Relaxed surfaces of CaMn3V4O12 (Im-3)

Miller indices refer to the conventional cell with roughly a = 7.5 Å. A slab's termination, or an adsorbate's site, needn't be the most stable one. Unless it was free, the lattice is the bulk crystal's, which may come from another functional.

A (110) slab (2 Ca, 6 Mn, 24 O and 8 V atoms, net moment 38 μB), relaxed in RPBE with the first 16 atoms held:
40
Lattice="6.4869 0 0 -2.1623 6.1159 0 0 0 24.948" pbc="T T F"
O 1.619 3.442 11.046
V 1.081 1.529 11.115
Mn 4.325 1.529 11.115
Mn 0 4.587 11.115
V 3.243 4.587 11.115
O -1.619 5.732 11.184
O -0.543 2.042 12.141
O 2.219 5.947 12.141
O 2.106 1.32 12.807
O 3.782 3.69 12.807
O -0.056 4.627 13.099
Ca 0 0 13.764
V 3.243 0 13.764
V -1.081 3.058 13.764
Mn 2.162 3.058 13.764
O 4.381 1.489 14.429
O 1.768 0.541 7.529
O 4.404 4.269 7.529
O 4.286 1.556 7.911
Mn -2.115 6.083 8.342
V 3.178 0.158 8.513
V 5.234 3.067 8.513
Ca 2.117 3.09 8.639
O 0.152 4.48 9.044
O 0.126 1.768 9.283
O 2.699 5.408 9.283
O 2.698 1.007 10.102
O 4.275 3.237 10.102
O 0.55 2.419 14.713
O 2.227 4.791 14.713
O 2.078 0.207 15.445
O 4.822 4.087 15.445
V 0.975 1.711 16.391
Mn -0.067 4.635 16.443
V 3.036 4.627 16.391
O 6.054 0.306 16.534
Mn 4.344 1.515 16.479
O 2.706 2.673 16.676
O -0.035 2.872 17.294
O 1.606 5.191 17.294

A (110) slab (2 Ca, 6 Mn, 24 O and 8 V atoms, net moment 38 μB), relaxed in RPBE with the first 20 atoms held:
40
Lattice="6.4869 0 0 -2.1623 6.1159 0 0 0 24.948" pbc="T T F"
O 1.768 0.541 6.279
O 4.404 4.269 6.279
O 4.286 1.556 6.661
Mn -2.115 6.083 7.092
V 3.178 0.158 7.263
V 5.234 3.067 7.263
Ca 2.117 3.09 7.389
O 0.152 4.48 7.794
O 0.126 1.768 8.033
O 2.699 5.408 8.033
O 2.698 1.007 8.852
O 4.275 3.237 8.852
O 1.619 3.442 9.796
V 1.081 1.529 9.865
Mn 4.325 1.529 9.865
Mn 0 4.587 9.865
V 3.243 4.587 9.865
O -1.619 5.732 9.934
O -0.543 2.042 10.891
O 2.219 5.947 10.891
O 2.116 1.312 11.551
O 3.794 3.684 11.551
O -0.051 4.623 11.89
Mn 2.13 3.081 12.414
V 3.244 0.032 12.539
V 5.376 3.047 12.539
Ca -2.126 6.09 12.547
O 4.447 1.443 13.165
O 0.565 2.416 13.453
O 2.235 4.778 13.453
O 2.097 0.207 14.196
O 4.828 4.07 14.196
V 1.001 1.712 15.126
V 3.044 4.602 15.126
Mn 4.375 1.493 15.243
Mn -0.049 4.621 15.199
O 6.078 0.289 15.269
O 2.733 2.655 15.43
O -0.021 2.856 16.04
O 1.625 5.184 16.04

A (110) slab (2 Ca, 6 Mn, 24 O and 8 V atoms, net moment 38 μB), relaxed in RPBE with the first 20 atoms held:
40
Lattice="6.4869 0 0 -2.1623 6.1159 0 0 0 24.948" pbc="T T F"
O -0.035 2.872 6.404
O 1.606 5.191 6.404
O 2.706 2.673 7.022
O 6.054 0.306 7.164
Mn 4.344 1.515 7.219
V 0.975 1.711 7.307
Mn -0.067 4.635 7.255
V 3.036 4.627 7.307
O 2.078 0.207 8.253
O 4.822 4.087 8.253
O 0.55 2.419 8.985
O 2.227 4.791 8.985
O 4.381 1.489 9.269
Ca 0 0 9.934
V 3.243 0 9.934
V -1.081 3.058 9.934
Mn 2.162 3.058 9.934
O -0.056 4.627 10.599
O 2.106 1.32 10.891
O 3.782 3.69 10.891
O -0.535 2.051 11.558
O 2.212 5.936 11.558
Mn 4.21 1.61 12.406
V 1.011 1.534 12.607
Mn 0.002 4.586 12.626
V 3.215 4.651 12.607
O -1.644 5.75 12.569
O 1.632 3.433 12.666
O 2.681 1.004 13.574
O 4.271 3.253 13.574
O 0.134 1.776 14.461
O 2.695 5.397 14.461
O 0.15 4.481 14.654
V 3.184 0.168 15.149
Ca 2.128 3.082 15.074
V 5.227 3.058 15.149
Mn -2.091 6.066 15.378
O 4.254 1.579 15.757
O 1.793 0.527 16.172
O 4.425 4.249 16.172

A (110) slab with H added as an adsorbate (2 Ca, 1 H, 6 Mn, 24 O and 8 V atoms, net moment 37 μB), relaxed in RPBE with the first 20 atoms held:
41
Lattice="6.4869 0 0 -2.1623 6.1159 0 0 0 24.948" pbc="T T F"
O 1.768 0.541 6.279
O 4.404 4.269 6.279
O 4.286 1.556 6.661
Mn -2.115 6.083 7.092
V 3.178 0.158 7.263
V 5.234 3.067 7.263
Ca 2.117 3.09 7.389
O 0.152 4.48 7.794
O 0.126 1.768 8.033
O 2.699 5.408 8.033
O 2.698 1.007 8.852
O 4.275 3.237 8.852
O 1.619 3.442 9.796
V 1.081 1.529 9.865
Mn 4.325 1.529 9.865
Mn 0 4.587 9.865
V 3.243 4.587 9.865
O -1.619 5.732 9.934
O -0.543 2.042 10.891
O 2.219 5.947 10.891
O 2.116 1.322 11.548
O 3.8 3.684 11.528
O -0.057 4.64 11.876
V 5.382 3.05 12.503
Mn 2.179 3.093 12.458
V 3.227 0.029 12.58
Ca 4.303 6.038 12.588
O 4.383 1.478 13.118
O 0.583 2.402 13.402
O 2.242 4.792 13.484
O 4.854 3.97 14.059
O 2.007 0.197 14.277
V 1.099 1.734 15.039
O 5.908 0.324 15.102
Mn 4.534 1.909 15.186
V 2.956 4.78 15.31
O 2.675 2.693 15.364
Mn -0.316 4.6 15.444
O -0.082 2.685 16.01
O 1.567 5.096 16.203
H 4.375 4.48 16.392

A (110) slab (2 Ca, 6 Mn, 24 O and 8 V atoms, net moment 36 μB), relaxed in RPBE with the first 20 atoms held:
40
Lattice="6.4869 0 0 -2.1623 6.1159 0 0 0 24.948" pbc="T T F"
O 1.768 0.541 6.279
O 4.404 4.269 6.279
O 4.286 1.556 6.661
Mn -2.115 6.083 7.092
V 3.178 0.158 7.263
V 5.234 3.067 7.263
Ca 2.117 3.09 7.389
O 0.152 4.48 7.794
O 0.126 1.768 8.033
O 2.699 5.408 8.033
O 2.698 1.007 8.852
O 4.275 3.237 8.852
O 1.619 3.442 9.796
V 1.081 1.529 9.865
Mn 4.325 1.529 9.865
Mn 0 4.587 9.865
V 3.243 4.587 9.865
O -1.619 5.732 9.934
O -0.543 2.042 10.891
O 2.219 5.947 10.891
O 2.114 1.324 11.548
O 3.797 3.688 11.553
O -0.053 4.632 11.89
V 3.231 0.047 12.545
V 5.396 3.034 12.505
Mn 2.156 3.084 12.454
Ca 4.334 6.054 12.557
O 4.432 1.445 13.161
O 0.577 2.391 13.441
O 2.211 4.786 13.488
O 2.022 0.172 14.222
O 4.815 3.999 14.158
V 1.129 1.7 15.104
Mn 4.562 1.899 15.216
Mn -0.162 4.55 15.215
V 2.902 4.765 15.226
O 5.975 0.196 15.286
O 2.701 2.694 15.415
O -0.122 2.748 15.994
O 1.476 5.058 16.153

A (110) slab (2 Ca, 6 Mn, 24 O and 8 V atoms, net moment 38 μB), relaxed in RPBE with the first 27 atoms held:
40
Lattice="6.4869 0 0 -2.1623 6.1159 0 0 0 24.948" pbc="T T F"
O 1.768 0.541 6.279
O 4.404 4.269 6.279
O 4.286 1.556 6.661
Mn -2.115 6.083 7.092
V 3.178 0.158 7.263
V 5.234 3.067 7.263
Ca 2.117 3.09 7.389
O 0.152 4.48 7.794
O 0.126 1.768 8.033
O 2.699 5.408 8.033
O 2.698 1.007 8.852
O 4.275 3.237 8.852
O 1.619 3.442 9.796
V 1.081 1.529 9.865
Mn 4.325 1.529 9.865
Mn 0 4.587 9.865
V 3.243 4.587 9.865
O -1.619 5.732 9.934
O -0.543 2.042 10.891
O 2.219 5.947 10.891
O 2.106 1.32 11.557
O 3.782 3.69 11.557
O -0.056 4.627 11.849
Ca 0 0 12.514
V 3.243 0 12.514
V -1.081 3.058 12.514
Mn 2.162 3.058 12.514
O 4.447 1.442 13.147
O 0.558 2.42 13.465
O 2.229 4.783 13.465
O 2.094 0.204 14.19
O 4.831 4.074 14.19
V 0.983 1.705 15.141
V 3.045 4.62 15.141
Mn 4.358 1.505 15.208
Mn -0.054 4.625 15.191
O 6.07 0.295 15.281
O 2.722 2.662 15.413
O -0.018 2.864 16.047
O 1.618 5.179 16.047

A (110) slab with H added as an adsorbate (2 Ca, 1 H, 6 Mn, 24 O and 8 V atoms, net moment 37 μB), relaxed in RPBE with the first 27 atoms held:
41
Lattice="6.4869 0 0 -2.1623 6.1159 0 0 0 24.948" pbc="T T F"
O 1.768 0.541 6.279
O 4.404 4.269 6.279
O 4.286 1.556 6.661
Mn -2.115 6.083 7.092
V 3.178 0.158 7.263
V 5.234 3.067 7.263
Ca 2.117 3.09 7.389
O 0.152 4.48 7.794
O 0.126 1.768 8.033
O 2.699 5.408 8.033
O 2.698 1.007 8.852
O 4.275 3.237 8.852
O 1.619 3.442 9.796
V 1.081 1.529 9.865
Mn 4.325 1.529 9.865
Mn 0 4.587 9.865
V 3.243 4.587 9.865
O -1.619 5.732 9.934
O -0.543 2.042 10.891
O 2.219 5.947 10.891
O 2.106 1.32 11.557
O 3.782 3.69 11.557
O -0.056 4.627 11.849
Ca 0 0 12.514
V 3.243 0 12.514
V -1.081 3.058 12.514
Mn 2.162 3.058 12.514
O 4.395 1.458 13.111
O 0.566 2.378 13.414
O 2.215 4.773 13.494
O 4.864 3.961 14.052
O 1.976 0.189 14.299
O 5.875 0.3 15.136
V 1.094 1.709 15.061
Mn 4.521 1.896 15.172
V 2.925 4.78 15.305
O 2.665 2.692 15.353
Mn -0.33 4.589 15.438
O -0.1 2.674 16.011
O 1.546 5.083 16.216
H 4.331 4.446 16.376

A (110) slab (2 Ca, 6 Mn, 24 O and 8 V atoms, net moment 36 μB), relaxed in RPBE with the first 27 atoms held:
40
Lattice="6.4869 0 0 -2.1623 6.1159 0 0 0 24.948" pbc="T T F"
O 1.768 0.541 6.279
O 4.404 4.269 6.279
O 4.286 1.556 6.661
Mn -2.115 6.083 7.092
V 3.178 0.158 7.263
V 5.234 3.067 7.263
Ca 2.117 3.09 7.389
O 0.152 4.48 7.794
O 0.126 1.768 8.033
O 2.699 5.408 8.033
O 2.698 1.007 8.852
O 4.275 3.237 8.852
O 1.619 3.442 9.796
V 1.081 1.529 9.865
Mn 4.325 1.529 9.865
Mn 0 4.587 9.865
V 3.243 4.587 9.865
O -1.619 5.732 9.934
O -0.543 2.042 10.891
O 2.219 5.947 10.891
O 2.106 1.32 11.557
O 3.782 3.69 11.557
O -0.056 4.627 11.849
Ca 0 0 12.514
V 3.243 0 12.514
V -1.081 3.058 12.514
Mn 2.162 3.058 12.514
O 4.434 1.435 13.155
O 0.567 2.391 13.454
O 2.205 4.777 13.49
O 2.012 0.156 14.218
O 4.814 3.996 14.162
V 1.118 1.679 15.116
Mn 4.556 1.888 15.201
Mn -0.168 4.546 15.218
V 2.903 4.761 15.229
O 5.976 0.187 15.3
O 2.694 2.68 15.403
O -0.13 2.741 15.998
O 1.474 5.046 16.153

A (211) slab (4 Ca, 12 Mn, 48 O and 16 V atoms, net moment 76 μB), relaxed in r2SCAN with the first 32 atoms held:
80
Lattice="6.3855 0 0 0 10.4274 0 0 0 27.8466" pbc="T T F"
O 2.665 8.83 11.686
O 2.072 6.154 11.985
O 4.313 4.556 12.149
O 4.201 0.657 12.228
V 1.064 2.607 12.189
Mn 4.257 2.607 12.189
V 1.064 7.821 12.189
Mn 4.257 7.821 12.189
O 0.056 9.487 12.392
O 5.849 6.811 12.692
O 0.537 4.273 13.071
O 2.665 2.538 13.314
O 0.056 1.597 13.53
Ca 2.128 0 13.694
V 5.321 0 13.694
Mn 2.128 5.214 13.694
V 5.321 5.214 13.694
O 4.201 8.83 13.857
O 1.592 7.89 14.073
O 3.72 6.154 14.316
O 4.794 3.616 14.696
O 4.201 0.94 14.995
Mn 0 2.607 15.199
V 3.193 2.607 15.199
O 6.329 5.871 15.239
Mn 0 7.821 15.199
V 3.193 7.821 15.199
O 0.056 9.77 15.159
O 2.185 4.273 15.402
O 1.592 1.597 15.702
O 2.665 9.487 16.081
O 4.794 7.751 16.324
O 1.914 0.216 6.661
O 6.167 8.882 7.616
Ca 3.992 10.166 7.692
V 0.906 10.169 7.896
O 3.783 7.804 8.113
O 0.377 3.485 8.571
O 6.302 0.936 8.698
Mn 2.234 2.96 9.015
O 3.697 1.581 9.091
Mn 2.171 7.576 9.141
O 2.083 9.598 9.097
V 5.35 2.717 9.176
V 5.203 7.93 9.2
O 2.101 5.715 9.313
O 4.299 4.164 9.46
O 4.725 9.536 9.98
O 0.465 7.577 10.122
O 4.32 6.814 10.514
V 3.202 5.201 10.638
V 3.108 0 10.669
Ca 0.093 5.234 10.697
Mn 6.225 0.214 10.771
O 2.014 3.641 10.893
O 5.798 2.474 10.98
O 1.621 0.974 11.267
O 2.234 6.78 16.534
Ca 4.268 5.2 16.599
V 1.077 5.303 16.709
V 1.029 0.047 16.806
Mn 4.121 0.101 16.862
O 6.302 3.692 16.858
O 3.766 2.653 17.142
O 5.822 0.986 17.359
O 0.566 8.822 17.776
O 2.153 0.684 18.078
O 2.279 4.542 18.133
O 6.276 6.149 18.139
V 5.383 7.865 18.088
Mn 2.441 8.171 18.102
Mn 2.12 2.562 18.158
V 5.448 2.636 18.178
O 4.254 9.231 18.38
O 3.76 6.778 18.909
O 0.552 2.763 19.248
O 4.641 4.101 19.429
V 3.187 5.225 19.568
Mn 0.217 4.776 19.694
O 1.893 5.233 20.673

A (211) slab (4 Ca, 12 Mn, 48 O and 16 V atoms, net moment 76 μB), relaxed in r2SCAN with the first 31 atoms held:
80
Lattice="6.3855 0 0 0 10.4274 0 0 0 27.3037" pbc="T T F"
O 6.329 0.94 11.442
Mn 2.128 2.607 11.646
V 5.321 2.607 11.646
Mn 2.128 7.821 11.646
V 5.321 7.821 11.646
O 2.185 9.77 11.606
O 2.072 5.871 11.686
O 4.313 4.273 11.849
O 3.72 1.597 12.149
O 4.794 9.487 12.528
O 0.537 7.751 12.771
O 4.313 6.811 12.987
Mn 0 0 13.151
V 3.193 0 13.151
Ca 0 5.214 13.151
V 3.193 5.214 13.151
O 2.072 3.616 13.314
O 5.849 2.676 13.53
O 1.592 0.94 13.773
O 2.665 8.83 14.153
O 2.072 6.154 14.453
O 4.313 4.556 14.616
O 4.201 0.657 14.696
V 1.064 2.607 14.656
Mn 4.257 2.607 14.656
V 1.064 7.821 14.656
Mn 4.257 7.821 14.656
O 0.056 9.487 14.859
O 5.849 6.811 15.159
O 0.537 4.273 15.538
O 2.665 2.538 15.781
O 1.911 2.544 7.547
O 4.504 8.702 8.102
Mn 0.131 2.499 8.493
O 4.27 6.199 8.557
O 0.159 4.469 8.69
Mn 6.079 7.537 8.661
O 0.013 0.578 8.764
V 3.008 2.678 8.821
V 3.242 7.707 8.764
O 1.558 6.844 8.935
O 2.216 9.463 8.982
O 4.737 2.439 9.435
O 2.722 4.254 9.662
V 1.071 10.29 9.944
O 2.192 1.55 10.005
V 1.03 5.159 9.982
Ca 4.36 10.371 10.046
Mn 4.333 5.208 10.138
O 6.299 8.863 10.295
O 3.716 7.861 10.555
O 5.881 6.17 10.73
O 0.533 3.628 11.16
O 0.092 1.573 16.002
Ca 2.148 10.383 16.04
Mn 2.175 5.171 16.127
V 5.323 0.059 16.158
V 5.321 5.218 16.163
O 4.219 8.852 16.353
O 1.615 7.905 16.596
O 3.744 6.13 16.862
O 4.825 3.693 17.536
Mn 6.296 7.899 17.515
O 4.207 0.891 17.579
V 3.294 2.525 17.642
Mn 0.247 2.824 17.585
O 0.168 9.819 17.612
O 0.018 5.971 17.72
V 3.162 7.801 17.746
O 2.019 4.154 17.898
O 1.669 1.63 18.437
O 4.826 7.898 18.772
O 2.553 9.413 18.902
V 1.198 5.394 19.036
V 1.078 0.037 19.078
Ca 4.545 5.566 19.149
Mn 4.512 9.932 19.182
O 2.449 6.58 19.284
O 6.161 0.01 20.176
O 0.088 4.912 20.193

A (310) slab (5 Ca, 15 Mn, 60 O and 20 V atoms, net moment 95 μB), relaxed in r2SCAN with the first 40 atoms held:
100
Lattice="7.3733 0 0 -3.6866 11.6582 0 0 0 26.5516" pbc="T T F"
V 1.843 0 11.428
V 5.53 0 11.428
Mn 0 5.829 11.428
Mn 3.687 5.829 11.428
O 0 0.232 12.047
O 3.687 4.054 12.238
O -1.427 8.065 12.173
O 1.427 8.065 12.173
O 2.357 1.617 12.405
O 5.016 1.617 12.405
V 1.843 3.497 12.594
V 5.53 3.497 12.594
Mn 0 9.327 12.594
Ca 3.687 9.327 12.594
O -1.33 5.378 12.782
O 1.33 5.378 12.782
O 0 2.941 12.95
O -1.427 10.588 13.014
O 1.427 10.588 13.014
O 3.687 6.763 13.141
Mn 0 1.166 13.76
Mn 3.687 1.166 13.76
V -1.843 6.995 13.76
V 1.843 6.995 13.76
O 0 7.227 14.378
O 2.259 3.402 14.505
O 5.114 3.402 14.505
O 3.687 11.049 14.57
O -2.357 8.612 14.737
O 2.357 8.612 14.737
Ca 0 4.663 14.925
Mn 3.687 4.663 14.925
V -1.843 10.492 14.925
V 1.843 10.492 14.925
O 2.357 0.714 15.114
O 5.016 0.714 15.114
O 2.259 5.925 15.346
O 5.114 5.925 15.346
O 0 9.935 15.281
O 0 2.1 15.472
O 0 1.543 7.68
O 2.188 5.774 7.656
O 5.185 5.774 7.656
O -2.111 11.027 7.868
O 2.111 11.027 7.868
V 1.709 1.083 8.115
V 5.664 1.083 8.115
Ca 0 6.918 8.148
Mn 3.687 6.885 8.089
O 3.687 0.854 8.228
O 2.202 3.046 8.236
O 5.171 3.046 8.236
O -2.372 8.253 8.395
O 2.372 8.253 8.395
Mn 3.687 9.899 8.423
O 0 4.583 8.594
V 1.826 4.571 8.902
V 5.547 4.571 8.902
Mn 0 10.625 8.965
O 3.687 4.892 9.683
O 0 8.754 9.654
O 1.434 1.126 9.912
O 5.939 1.126 9.912
O -1.331 6.357 10.135
O 1.331 6.357 10.135
Ca 3.687 2.41 10.219
V -1.871 8.241 10.234
V 1.871 8.241 10.234
Mn 0 2.423 10.337
O -2.294 9.988 10.538
O 2.294 9.988 10.538
O 1.443 3.655 10.699
O 5.93 3.655 10.699
O 3.687 7.615 10.661
O 0 11.502 10.831
V 1.861 2.298 16.091
V 5.513 2.298 16.091
Mn 3.687 8.163 16.055
Mn 0 8.129 16.166
O 3.687 2.299 16.815
O -2.219 10.52 16.921
O 2.219 10.52 16.921
O 0 6.223 17.048
Ca 0 11.646 17.109
V -1.859 5.899 17.224
V 1.859 5.899 17.224
Mn 0 0.085 17.324
O 1.546 3.949 17.298
O 5.827 3.949 17.298
O -2.147 7.85 17.344
O 2.147 7.85 17.344
O 1.328 1.35 17.759
O 6.045 1.35 17.759
O 3.687 5.585 17.911
Mn 0 2.906 18.144
Mn 3.687 3.678 18.126
V -1.952 9.356 18.369
V 1.952 9.356 18.369
O 0 9.6 18.499
O 3.687 9.59 19.063

A (100) slab (3 Ca, 9 Mn, 36 O and 12 V atoms, net moment 57 μB), relaxed in r2SCAN with the first 20 atoms held:
60
Lattice="7.3733 0 0 0 7.3733 0 0 0 24.7502" pbc="T T F"
O 1.427 3.687 11.197
O 5.946 3.687 11.197
O 0 1.33 11.294
O 0 6.044 11.294
V 1.843 1.843 11.71
V 5.53 1.843 11.71
V 1.843 5.53 11.71
V 5.53 5.53 11.71
O 3.687 2.357 12.126
O 3.687 5.016 12.126
O 2.259 0 12.224
O 5.114 0 12.224
Ca 0 0 13.554
Mn 3.687 0 13.554
O 1.33 2.259 13.554
O 6.044 2.259 13.554
Mn 0 3.687 13.554
Mn 3.687 3.687 13.554
O 1.33 5.114 13.554
O 6.044 5.114 13.554
O 2.037 0.06 7.621
O 5.336 7.32 7.616
O 3.749 2.171 7.701
O 3.62 5.21 7.695
V 5.438 1.748 8.099
V 1.916 1.774 8.096
V 1.931 5.624 8.097
V 5.456 5.602 8.091
O 1.554 3.648 8.401
O 5.817 3.728 8.401
O 7.339 1.516 8.502
O 0.033 5.862 8.496
Mn 7.371 3.686 9.708
Mn 7.372 0 9.809
Ca 3.686 3.691 9.791
O 2.378 1.427 9.883
O 5.019 1.395 9.876
O 4.99 5.944 9.875
O 2.352 5.976 9.876
Mn 3.685 7.372 9.914
O 3.699 5.03 14.946
O 2.219 7.37 14.873
O 5.146 7.371 14.874
O 3.706 2.341 14.966
V 1.879 1.846 15.381
V 1.912 5.522 15.367
V 5.554 1.76 15.517
V 5.491 5.579 15.474
O 0.007 1.373 15.783
O 0.006 5.89 15.925
O 1.644 3.672 16.045
O 5.819 3.661 16.085
Mn 0.048 4.041 17.036
Mn 0.701 0.017 17.14
Ca 3.733 3.641 17.083
O 4.892 1.426 17.184
O 4.892 5.897 17.187
O 2.263 1.313 17.291
O 2.26 6.006 17.284
Mn 3.663 7.345 17.271

A (301) slab (5 Ca, 15 Mn, 60 O and 20 V atoms, net moment 95 μB), relaxed in r2SCAN with the first 38 atoms held:
100
Lattice="7.3733 0 0 3.6866 11.6582 0 0 0 26.9103" pbc="T T F"
O 1.33 2.52 11.459
O 6.044 2.52 11.459
O 3.687 7.351 11.564
O 7.373 11.111 11.941
Mn 3.687 4.663 12.173
Ca 7.373 4.663 12.173
V 5.53 10.492 12.173
V 9.217 10.492 12.173
O 3.687 9.874 12.405
O 3.687 1.976 12.782
O 6.044 6.807 12.888
O 8.703 6.807 12.888
O 1.427 0.42 13.243
O 5.946 0.42 13.243
V 1.843 2.332 13.339
V 5.53 2.332 13.339
Mn 3.687 8.161 13.339
Mn 7.373 8.161 13.339
O 2.259 4.243 13.435
O 5.114 4.243 13.435
O 6.044 9.515 13.791
O 8.703 9.515 13.791
O 7.373 2.687 13.896
O 3.687 6.448 14.273
Mn 0 0 14.505
Ca 3.687 0 14.505
V 1.843 5.829 14.505
V 5.53 5.829 14.505
O 7.373 5.21 14.737
O 3.687 8.971 15.114
O 2.357 2.143 15.219
O 5.016 2.143 15.219
O 5.946 7.415 15.575
O 8.801 7.415 15.575
Mn 3.687 3.497 15.671
Mn 7.373 3.497 15.671
V 5.53 9.327 15.671
V 9.217 9.327 15.671
Ca 3.687 3.041 7.482
Mn 7.373 2.071 7.745
O 1.889 1.843 8.084
O 5.484 1.843 8.084
O 2.266 4.721 8.205
O 5.107 4.721 8.205
O 7.373 0.07 8.266
O 5.841 10.036 8.436
O 8.906 10.036 8.436
Mn 7.373 5.562 8.643
Mn 3.687 5.956 8.7
V 1.847 0.016 8.794
V 5.527 0.016 8.794
O 2.381 7.234 9.209
O 4.992 7.234 9.209
O 3.687 0.288 9.349
O 7.373 3.632 9.32
Ca 3.687 9.18 9.683
Mn 7.373 9.476 9.694
V 1.906 3.555 9.802
V 5.467 3.555 9.802
O 3.687 2.867 9.994
O 7.373 6.502 10.424
O 5.045 11.61 10.585
O 9.701 11.61 10.585
O 2.224 5.046 10.902
O 5.15 5.046 10.902
V 5.543 7.03 10.941
V 9.203 7.03 10.941
Mn 3.687 1.164 11.046
O 5.929 8.961 11.041
O 8.818 8.961 11.041
Mn 7.373 1.2 11.151
O 5.107 11.233 15.749
O 9.639 11.233 15.749
O 2.375 4.86 16.129
O 4.999 4.86 16.129
O 7.373 9.692 16.152
O 7.373 1.745 16.516
Ca 3.687 6.96 16.761
Mn 7.373 6.723 16.869
O 3.687 0.646 17.014
V 1.809 1.181 16.98
V 5.564 1.181 16.98
O 7.373 4.571 17.381
O 5.039 9.181 17.55
O 9.707 9.181 17.55
O 2.095 2.834 17.856
O 5.278 2.834 17.856
V 1.975 4.554 17.924
V 5.398 4.554 17.924
Mn 3.687 10.59 17.905
Mn 7.373 10.565 18
O 1.433 0.119 18.337
O 5.941 0.119 18.337
O 5.825 6.576 18.292
O 8.922 6.576 18.292
O 3.687 5.025 18.47
V 5.496 8.157 19.057
V 9.25 8.157 19.057
O 7.373 8.864 19.165
O 3.687 8.173 19.587

A (110) slab with O added as an adsorbate (2 Ca, 6 Mn, 25 O and 8 V atoms, net moment 36 μB), relaxed in RPBE with the first 27 atoms held:
41
Lattice="6.4869 0 0 -2.1623 6.1159 0 0 0 24.948" pbc="T T F"
O 1.768 0.541 6.279
O 4.404 4.269 6.279
O 4.286 1.556 6.661
Mn -2.115 6.083 7.092
V 3.178 0.158 7.263
V 5.234 3.067 7.263
Ca 2.117 3.09 7.389
O 0.152 4.48 7.794
O 0.126 1.768 8.033
O 2.699 5.408 8.033
O 2.698 1.007 8.852
O 4.275 3.237 8.852
O 1.619 3.442 9.796
V 1.081 1.529 9.865
Mn 4.325 1.529 9.865
Mn 0 4.587 9.865
V 3.243 4.587 9.865
O -1.619 5.732 9.934
O -0.543 2.042 10.891
O 2.219 5.947 10.891
O 2.106 1.32 11.557
O 3.782 3.69 11.557
O -0.056 4.627 11.849
Ca 0 0 12.514
V 3.243 0 12.514
V -1.081 3.058 12.514
Mn 2.162 3.058 12.514
O 4.345 1.514 13.035
O 0.579 2.404 13.453
O 2.251 4.769 13.453
O 2.168 0.165 14.144
O 4.892 4.017 14.144
O 5.861 0.443 14.849
Mn 4.253 1.58 15.05
V 0.926 1.614 15.177
V 3.112 4.705 15.177
O 2.721 2.663 15.354
Mn -0.118 4.671 15.358
O 0.083 2.791 16.08
O 1.721 5.107 16.08
O -1.207 5.44 16.413

A (110) slab with CO added as an adsorbate (1 C, 2 Ca, 6 Mn, 25 O and 8 V atoms, net moment 34 μB), relaxed in RPBE with the first 27 atoms held:
42
Lattice="6.4869 0 0 -2.1623 6.1159 0 0 0 24.948" pbc="T T F"
O 1.768 0.541 6.279
O 4.404 4.269 6.279
O 4.286 1.556 6.661
Mn -2.115 6.083 7.092
V 3.178 0.158 7.263
V 5.234 3.067 7.263
Ca 2.117 3.09 7.389
O 0.152 4.48 7.794
O 0.126 1.768 8.033
O 2.699 5.408 8.033
O 2.698 1.007 8.852
O 4.275 3.237 8.852
O 1.619 3.442 9.796
V 1.081 1.529 9.865
Mn 4.325 1.529 9.865
Mn 0 4.587 9.865
V 3.243 4.587 9.865
O -1.619 5.732 9.934
O -0.543 2.042 10.891
O 2.219 5.947 10.891
O 2.106 1.32 11.557
O 3.782 3.69 11.557
O -0.056 4.627 11.849
Ca 0 0 12.514
V 3.243 0 12.514
V -1.081 3.058 12.514
Mn 2.162 3.058 12.514
O 4.409 1.484 13.116
O 0.563 2.404 13.438
O 2.255 4.773 13.445
O 2.158 0.268 14.219
O 4.873 4.193 14.203
O 6.023 0.455 15.116
V 0.874 1.702 15.136
V 3.137 4.5 15.091
Mn 4.105 1.191 15.164
O 2.776 2.69 15.37
Mn -0.087 4.815 15.418
O 0.176 3.011 15.987
O 1.757 5.325 15.965
C -0.803 5.339 16.927
O -1.199 5.629 17.994

A (110) slab with O added as an adsorbate (2 Ca, 6 Mn, 25 O and 8 V atoms, net moment 36 μB), relaxed in RPBE with the first 27 atoms held:
41
Lattice="6.4869 0 0 -2.1623 6.1159 0 0 0 24.948" pbc="T T F"
O 1.768 0.541 6.279
O 4.404 4.269 6.279
O 4.286 1.556 6.661
Mn -2.115 6.083 7.092
V 3.178 0.158 7.263
V 5.234 3.067 7.263
Ca 2.117 3.09 7.389
O 0.152 4.48 7.794
O 0.126 1.768 8.033
O 2.699 5.408 8.033
O 2.698 1.007 8.852
O 4.275 3.237 8.852
O 1.619 3.442 9.796
V 1.081 1.529 9.865
Mn 4.325 1.529 9.865
Mn 0 4.587 9.865
V 3.243 4.587 9.865
O -1.619 5.732 9.934
O -0.543 2.042 10.891
O 2.219 5.947 10.891
O 2.106 1.32 11.557
O 3.782 3.69 11.557
O -0.056 4.627 11.849
Ca 0 0 12.514
V 3.243 0 12.514
V -1.081 3.058 12.514
Mn 2.162 3.058 12.514
O 4.378 1.52 13.047
O 0.528 2.493 13.419
O 2.293 4.801 13.377
O 2.274 0.162 14.038
O 4.827 4.165 14.284
O 5.987 0.511 14.94
V 3.102 4.477 15.002
Mn 4.072 1.21 15.151
O 2.677 2.685 15.241
V 0.862 1.62 15.468
Mn -0.062 4.825 15.545
O 1.89 5.279 16.009
O 0.086 2.906 16.262
O 1.541 0.532 16.57

A (110) slab with OH added as an adsorbate (2 Ca, 1 H, 6 Mn, 25 O and 8 V atoms, net moment 37 μB), relaxed in RPBE with the first 27 atoms held:
42
Lattice="6.4869 0 0 -2.1623 6.1159 0 0 0 24.948" pbc="T T F"
O 1.768 0.541 6.279
O 4.404 4.269 6.279
O 4.286 1.556 6.661
Mn -2.115 6.083 7.092
V 3.178 0.158 7.263
V 5.234 3.067 7.263
Ca 2.117 3.09 7.389
O 0.152 4.48 7.794
O 0.126 1.768 8.033
O 2.699 5.408 8.033
O 2.698 1.007 8.852
O 4.275 3.237 8.852
O 1.619 3.442 9.796
V 1.081 1.529 9.865
Mn 4.325 1.529 9.865
Mn 0 4.587 9.865
V 3.243 4.587 9.865
O -1.619 5.732 9.934
O -0.543 2.042 10.891
O 2.219 5.947 10.891
O 2.106 1.32 11.557
O 3.782 3.69 11.557
O -0.056 4.627 11.849
Ca 0 0 12.514
V 3.243 0 12.514
V -1.081 3.058 12.514
Mn 2.162 3.058 12.514
O 4.406 1.502 13.07
O 2.283 4.788 13.401
O 0.563 2.443 13.481
O 2.267 0.215 14.108
O 4.859 4.162 14.255
O 6 0.453 15
V 3.123 4.493 15.015
Mn 4.084 1.195 15.145
V 0.84 1.714 15.292
O 2.726 2.698 15.292
Mn -0.049 4.815 15.465
O 1.887 5.257 16.024
O 0.085 2.92 16.202
O 1.602 0.435 16.655
H 1.069 0.377 17.464
